Relaxed surfaces of Sm2Os3Zn (P63/mmc)

Miller indices refer to the conventional cell with roughly a = 5.3 Å, c = 8.9 Å. A slab's termination, or an adsorbate's site, needn't be the most stable one. Unless it was free, the lattice is the bulk crystal's, which may come from another functional.

A (0001) slab (12 Os, 8 Sm and 4 Zn atoms), relaxed in RPBE:
24
Lattice="5.3857 0 0 0 9.3283 0 0 0 24.5685" pbc="T T F"
Zn 0 0.018 7.779
Sm 2.693 1.61 8.378
Sm 0 6.218 8.417
Os 0 1.587 10.017
Os 1.314 3.903 10.038
Os 4.072 3.903 10.038
Os 2.693 6.221 10.044
Os 1.365 8.526 10.017
Os 4.021 8.526 10.017
Sm 2.693 1.568 11.65
Sm 0 6.211 11.689
Zn 0 0.006 12.279
Zn 2.693 4.658 12.29
Sm 0 3.097 12.918
Sm 2.693 7.782 12.879
Os 1.379 0.761 14.531
Os 4.007 0.761 14.531
Os 0 7.772 14.524
Os 2.693 3.077 14.551
Os 1.328 5.467 14.552
Os 4.058 5.467 14.552
Sm 0 3.054 16.191
Sm 2.693 7.775 16.151
Zn 2.693 4.646 16.789

A (0001) slab with N added as an adsorbate (1 N, 24 Os, 16 Sm and 8 Zn atoms), relaxed in RPBE with the first 26 atoms held:
49
Lattice="5.3857 9.3283 0 -5.3857 9.3283 0 0 0 24.5685" pbc="T T F"
Zn 0 0.018 6.529
Zn 0 9.347 6.529
Sm -2.693 10.938 7.128
Sm 2.693 10.938 7.128
Sm 0 6.218 7.167
Sm 0 15.546 7.167
Os 0 1.587 8.767
Os -1.314 3.903 8.788
Os 1.314 3.903 8.788
Os -2.693 6.221 8.794
Os 2.693 6.221 8.794
Os -4.021 8.526 8.767
Os -1.365 8.526 8.767
Os 1.365 8.526 8.767
Os 4.021 8.526 8.767
Os 0 10.915 8.767
Os -1.314 13.231 8.788
Os 1.314 13.231 8.788
Sm 0 6.211 10.439
Sm -2.693 10.896 10.4
Sm 2.693 10.896 10.4
Sm 0 15.539 10.439
Zn 0 0.006 11.029
Zn 0 9.335 11.029
Zn -2.693 13.986 11.04
Zn 2.693 13.986 11.04
Sm -2.693 7.823 11.626
Sm 2.693 7.8 11.624
Sm 0.025 3.111 11.685
Sm -0.025 12.439 11.685
Os -1.382 5.522 13.313
Os 1.392 5.498 13.303
Os 0.003 7.71 13.26
Os -4.146 10.054 13.28
Os -1.239 10.054 13.28
Os 1.354 10.148 13.27
Os 4.032 10.148 13.27
Os 2.693 12.383 13.334
Os -1.392 14.827 13.303
Os 1.382 14.85 13.313
Os -0.003 17.038 13.26
Os -2.693 12.421 13.377
N -2.693 10.686 14.514
Sm 2.693 7.94 14.888
Sm -2.693 7.973 14.933
Sm -0.027 3.232 14.954
Sm 0.027 12.56 14.954
Zn -2.693 4.789 15.555
Zn 2.693 4.808 15.581

A (0001) slab with N added as an adsorbate (1 N, 24 Os, 16 Sm and 8 Zn atoms), relaxed in RPBE with the first 26 atoms held:
49
Lattice="5.3857 9.3283 0 -5.3857 9.3283 0 0 0 24.5685" pbc="T T F"
Zn 0 0.018 6.529
Zn 0 9.347 6.529
Sm -2.693 10.938 7.128
Sm 2.693 10.938 7.128
Sm 0 6.218 7.167
Sm 0 15.546 7.167
Os 0 1.587 8.767
Os -1.314 3.903 8.788
Os 1.314 3.903 8.788
Os -2.693 6.221 8.794
Os 2.693 6.221 8.794
Os -4.021 8.526 8.767
Os -1.365 8.526 8.767
Os 1.365 8.526 8.767
Os 4.021 8.526 8.767
Os 0 10.915 8.767
Os -1.314 13.231 8.788
Os 1.314 13.231 8.788
Sm 0 6.211 10.439
Sm -2.693 10.896 10.4
Sm 2.693 10.896 10.4
Sm 0 15.539 10.439
Zn 0 0.006 11.029
Zn 0 9.335 11.029
Zn -2.693 13.986 11.04
Zn 2.693 13.986 11.04
Sm -2.707 7.792 11.635
Sm 2.707 7.792 11.636
Sm 0 3.089 11.675
Sm 0 12.426 11.68
Os -1.34 5.453 13.325
Os 1.34 5.453 13.325
Os 0 7.761 13.281
Os -3.937 10.145 13.261
Os -1.346 10.074 13.284
Os 1.346 10.074 13.284
Os 3.937 10.145 13.261
Os -2.695 12.43 13.308
Os 2.695 12.43 13.308
Os -1.357 14.782 13.306
Os 1.357 14.782 13.306
Os 0 17.007 13.289
N 0 0.038 14.472
Sm -2.698 7.787 14.912
Sm 2.697 7.787 14.912
Sm 0 12.385 14.939
Sm 0 2.977 14.97
Zn -2.66 4.65 15.553
Zn 2.66 4.65 15.553

A (0001) slab with O added as an adsorbate (1 O, 24 Os, 16 Sm and 8 Zn atoms), relaxed in RPBE with the first 26 atoms held:
49
Lattice="5.3857 9.3283 0 -5.3857 9.3283 0 0 0 24.5685" pbc="T T F"
Zn 0 0.018 6.529
Zn 0 9.347 6.529
Sm -2.693 10.938 7.128
Sm 2.693 10.938 7.128
Sm 0 6.218 7.167
Sm 0 15.546 7.167
Os 0 1.587 8.767
Os -1.314 3.903 8.788
Os 1.314 3.903 8.788
Os -2.693 6.221 8.794
Os 2.693 6.221 8.794
Os -4.021 8.526 8.767
Os -1.365 8.526 8.767
Os 1.365 8.526 8.767
Os 4.021 8.526 8.767
Os 0 10.915 8.767
Os -1.314 13.231 8.788
Os 1.314 13.231 8.788
Sm 0 6.211 10.439
Sm -2.693 10.896 10.4
Sm 2.693 10.896 10.4
Sm 0 15.539 10.439
Zn 0 0.006 11.029
Zn 0 9.335 11.029
Zn -2.693 13.986 11.04
Zn 2.693 13.986 11.04
Sm -2.697 7.783 11.637
Sm 2.703 7.78 11.623
Sm 0.011 3.108 11.733
Sm 0.01 12.45 11.67
Os -2.683 12.283 13.238
Os -1.401 5.394 13.315
Os 1.269 5.528 13.264
Os 0.019 7.741 13.263
Os -4.097 10.085 13.279
Os -1.358 10.098 13.273
Os 1.331 10.059 13.276
Os 4.005 10.119 13.272
Os 2.729 12.368 13.3
Os 1.31 14.814 13.305
Os -0.029 17.053 13.268
Os -1.354 14.799 13.392
Sm -2.658 7.821 14.881
Sm 2.723 7.868 14.892
Sm 0.071 12.351 14.92
Sm 0.113 3.112 15.219
Zn -2.707 13.943 15.403
Zn 2.653 13.989 15.541
O 1.538 3.801 16.637

A (0001) slab with O added as an adsorbate (1 O, 24 Os, 16 Sm and 8 Zn atoms), relaxed in RPBE with the first 26 atoms held:
49
Lattice="5.3857 9.3283 0 -5.3857 9.3283 0 0 0 24.5685" pbc="T T F"
Zn 0 0.018 6.529
Zn 0 9.347 6.529
Sm -2.693 10.938 7.128
Sm 2.693 10.938 7.128
Sm 0 6.218 7.167
Sm 0 15.546 7.167
Os 0 1.587 8.767
Os -1.314 3.903 8.788
Os 1.314 3.903 8.788
Os -2.693 6.221 8.794
Os 2.693 6.221 8.794
Os -4.021 8.526 8.767
Os -1.365 8.526 8.767
Os 1.365 8.526 8.767
Os 4.021 8.526 8.767
Os 0 10.915 8.767
Os -1.314 13.231 8.788
Os 1.314 13.231 8.788
Sm 0 6.211 10.439
Sm -2.693 10.896 10.4
Sm 2.693 10.896 10.4
Sm 0 15.539 10.439
Zn 0 0.006 11.029
Zn 0 9.335 11.029
Zn -2.693 13.986 11.04
Zn 2.693 13.986 11.04
Sm -2.714 7.797 11.638
Sm 2.714 7.797 11.638
Sm 0 3.082 11.674
Sm 0 12.427 11.676
Os -1.342 5.452 13.317
Os 1.342 5.452 13.317
Os 0 7.761 13.278
Os -1.363 10.051 13.273
Os 1.363 10.051 13.273
Os -3.915 10.157 13.299
Os 3.915 10.157 13.299
Os -2.716 12.428 13.297
Os 2.716 12.428 13.297
Os -1.363 14.799 13.295
Os 1.363 14.799 13.295
Os 0 16.975 13.315
O 0 0.024 14.547
Sm -2.596 7.735 14.919
Sm 2.596 7.735 14.919
Sm 0 12.359 14.903
Sm 0 3.125 14.969
Zn -2.692 13.969 15.549
Zn 2.692 13.969 15.549

A (0001) slab with O added as an adsorbate (1 O, 24 Os, 16 Sm and 8 Zn atoms), relaxed in RPBE with the first 26 atoms held:
49
Lattice="5.3857 9.3283 0 -5.3857 9.3283 0 0 0 24.5685" pbc="T T F"
Zn 0 0.018 6.529
Zn 0 9.347 6.529
Sm -2.693 10.938 7.128
Sm 2.693 10.938 7.128
Sm 0 6.218 7.167
Sm 0 15.546 7.167
Os 0 1.587 8.767
Os -1.314 3.903 8.788
Os 1.314 3.903 8.788
Os -2.693 6.221 8.794
Os 2.693 6.221 8.794
Os -4.021 8.526 8.767
Os -1.365 8.526 8.767
Os 1.365 8.526 8.767
Os 4.021 8.526 8.767
Os 0 10.915 8.767
Os -1.314 13.231 8.788
Os 1.314 13.231 8.788
Sm 0 6.211 10.439
Sm -2.693 10.896 10.4
Sm 2.693 10.896 10.4
Sm 0 15.539 10.439
Zn 0 0.006 11.029
Zn 0 9.335 11.029
Zn -2.693 13.986 11.04
Zn 2.693 13.986 11.04
Sm -2.693 7.828 11.622
Sm 2.693 7.797 11.62
Sm 0.032 3.1 11.685
Sm -0.032 12.428 11.685
Os -0.01 7.712 13.248
Os 0.01 17.04 13.248
Os -1.369 5.509 13.303
Os 1.381 5.49 13.294
Os -4.156 10.049 13.318
Os -1.229 10.049 13.318
Os 1.341 10.154 13.263
Os 4.044 10.154 13.263
Os 2.693 12.368 13.323
Os -1.381 14.818 13.294
Os 1.369 14.838 13.303
Os -2.693 12.451 13.383
O -2.693 10.707 14.601
Sm -2.693 7.836 14.912
Sm 2.693 7.944 14.863
Sm -0.055 3.252 14.959
Sm 0.055 12.581 14.959
Zn -2.693 4.751 15.542
Zn 2.693 4.817 15.579

A (0001) slab (24 Os, 16 Sm and 8 Zn atoms), relaxed in RPBE with the first 26 atoms held:
48
Lattice="5.3857 9.3283 0 -5.3857 9.3283 0 0 0 24.5685" pbc="T T F"
Zn 0 0.018 6.529
Zn 0 9.347 6.529
Sm -2.693 10.938 7.128
Sm 2.693 10.938 7.128
Sm 0 6.218 7.167
Sm 0 15.546 7.167
Os 0 1.587 8.767
Os -1.314 3.903 8.788
Os 1.314 3.903 8.788
Os -2.693 6.221 8.794
Os 2.693 6.221 8.794
Os -4.021 8.526 8.767
Os -1.365 8.526 8.767
Os 1.365 8.526 8.767
Os 4.021 8.526 8.767
Os 0 10.915 8.767
Os -1.314 13.231 8.788
Os 1.314 13.231 8.788
Sm 0 6.211 10.439
Sm -2.693 10.896 10.4
Sm 2.693 10.896 10.4
Sm 0 15.539 10.439
Zn 0 0.006 11.029
Zn 0 9.335 11.029
Zn -2.693 13.986 11.04
Zn 2.693 13.986 11.04
Sm -2.692 7.802 11.624
Sm 2.693 7.802 11.623
Sm 0 3.116 11.673
Sm 0 12.444 11.673
Os -1.378 5.5 13.298
Os 1.377 5.501 13.298
Os 0.002 7.725 13.268
Os -4.051 10.105 13.281
Os -1.335 10.106 13.281
Os 1.335 10.105 13.282
Os 4.05 10.105 13.281
Os -2.693 12.338 13.31
Os 2.693 12.339 13.31
Os -1.378 14.828 13.298
Os 1.378 14.829 13.298
Os 0.002 17.053 13.268
Sm 0.001 3.165 14.94
Sm -2.69 7.869 14.899
Sm 2.696 7.868 14.899
Sm 0.002 12.494 14.94
Zn -2.692 4.692 15.532
Zn 2.694 4.691 15.532
